Relaxed crystal structures

Cs2Al2Sb2O7 (P-3m1), relaxed in r2SCAN+rVV10:
{"group": "P-3m1", "cell": {"a": 5.708, "c": 8.798}, "sites": [["Cs", "2d", "1/3", "2/3", 0.4047], ["Al", "2c", 0, 0, 0.1938], ["Sb", "2d", "1/3", "2/3", 0.8547], ["O", "1a", 0, 0, 0], ["O", "6i", 0.1675, 0.8325, 0.7338]]}

K2Al2Sb2O7 (P-3m1), relaxed in r2SCAN+rVV10:
{"group": "P-3m1", "cell": {"a": 5.637, "c": 7.927}, "sites": [["K", "2d", "1/3", "2/3", 0.407], ["Al", "2c", 0, 0, 0.2158], ["Sb", "2d", "1/3", "2/3", 0.8447], ["O", "1a", 0, 0, 0], ["O", "6i", 0.169, 0.831, 0.7058]]}

Na2Al2O(BO3)2 (P312), relaxed in r2SCAN+rVV10:
{"group": "P312", "cell": {"a": 4.807, "c": 7.577}, "sites": [["Na", "1a", 0, 0, 0], ["Na", "1b", 0, 0, 0.5], ["Al", "2h", "1/3", "2/3", 0.2264], ["B", "2i", "2/3", "1/3", 0.296], ["O", "1c", "1/3", "2/3", 0], ["O", "6l", 0.3902, 0.3504, 0.296]]}

K2Al2As2O7 (P-3m1), relaxed in r2SCAN+rVV10:
{"group": "P-3m1", "cell": {"a": 5.457, "c": 8.054}, "sites": [["K", "2d", "1/3", "2/3", 0.4048], ["Al", "2c", 0, 0, 0.2098], ["As", "2d", "1/3", "2/3", 0.823], ["O", "1a", 0, 0, 0], ["O", "6i", 0.1734, 0.8266, 0.7067]]}

Na2Al2O(BO3)2 (P-3), relaxed in r2SCAN+rVV10:
{"group": "P-3", "cell": {"a": 5.024, "c": 8.032}, "sites": [["Na", "2d", "1/3", "2/3", 0.617], ["Al", "2c", 0, 0, 0.2094], ["B", "2d", "1/3", "2/3", 0.2853], ["O", "1a", 0, 0, 0], ["O", "6g", 0.2537, 0.3636, 0.2969]]}

Na2Al2As2O7 (P-3m1), relaxed in r2SCAN+rVV10:
{"group": "P-3m1", "cell": {"a": 5.399, "c": 7.555}, "sites": [["Na", "2d", "1/3", "2/3", 0.4209], ["Al", "2c", 0, 0, 0.224], ["As", "2d", "1/3", "2/3", 0.816], ["O", "1a", 0, 0, 0], ["O", "6i", 0.1746, 0.8254, 0.688]]}

Na2Al2O(BO3)2 (Cm), relaxed in r2SCAN+rVV10:
{"group": "Im", "cell": {"a": 4.834, "b": 7.832, "c": 8.136, "beta": 89.05}, "sites": [["Na", "2a", 0.5, 0, 0.21], ["Na", "2a", -0.0392, 0, 0.69], ["Al", "4b", 0.0075, 0.2149, 0.0263], ["B", "4b", 0.0134, 0.2149, 0.3728], ["O", "2a", 0.0001, 0, -0.0129], ["O", "4b", 0.1414, 0.2491, 0.224], ["O", "4b", 0.6706, 0.2965, 1.0114], ["O", "4b", 0.2334, 0.3113, 0.8832]]}

K2Al2As2O7 (Imm2), relaxed in r2SCAN+rVV10:
{"group": "Imm2", "cell": {"a": 5.407, "b": 9.199, "c": 8.859}, "sites": [["K", "2b", 0, 0.5, 0.7819], ["K", "2a", 0, 0, 0.61], ["Al", "4d", 0, 0.1705, 0.0072], ["As", "4d", 0, 0.2903, 0.3399], ["O", "2a", 0, 0, 0.9246], ["O", "4d", 0, 0.1522, 0.2042], ["O", "8e", 0.2551, 0.2792, 0.9522]]}

Cs2Al2As2O7 (Imm2), relaxed in r2SCAN+rVV10:
{"group": "Imm2", "cell": {"a": 5.472, "b": 9.972, "c": 8.832}, "sites": [["Cs", "2b", 0, 0.5, 0.76], ["Cs", "2a", 0, 0, 0.6121], ["Al", "4d", 0, 0.162, 0.0191], ["As", "4d", 0, 0.298, 0.3402], ["O", "2a", 0, 0, 0.9523], ["O", "4d", 0, 0.1583, 0.2188], ["O", "8e", 0.2569, 0.2548, 0.958]]}

K2Al2As2O7 (R-3m), relaxed in r2SCAN+rVV10:
{"group": "R-3m", "cell": {"a": 5.433, "c": 25.035}, "sites": [["K", "6c", 0, 0, 0.1989], ["Al", "6c", 0, 0, 0.0672], ["As", "6c", 0, 0, 0.3952], ["O", "3a", 0, 0, 0], ["O", "18h", 0.1702, 0.8298, 0.0975]]}

K2Al2As2O7 (Cm), relaxed in r2SCAN+rVV10:
{"group": "Im", "cell": {"a": 5.325, "b": 9.331, "c": 8.609, "beta": 90.8}, "sites": [["K", "2a", 0.54, 0, 0.22], ["K", "2a", 0.0098, 0, 0.5784], ["Al", "4b", 0.0272, 0.169, -0.0155], ["As", "4b", 1.0191, 0.2951, 0.3136], ["O", "2a", 0.0327, 0, 0.9027], ["O", "4b", 0.0985, 0.157, 0.1848], ["O", "4b", 0.7294, 0.2516, 0.9675], ["O", "4b", 0.2469, 0.2843, 0.8947]]}
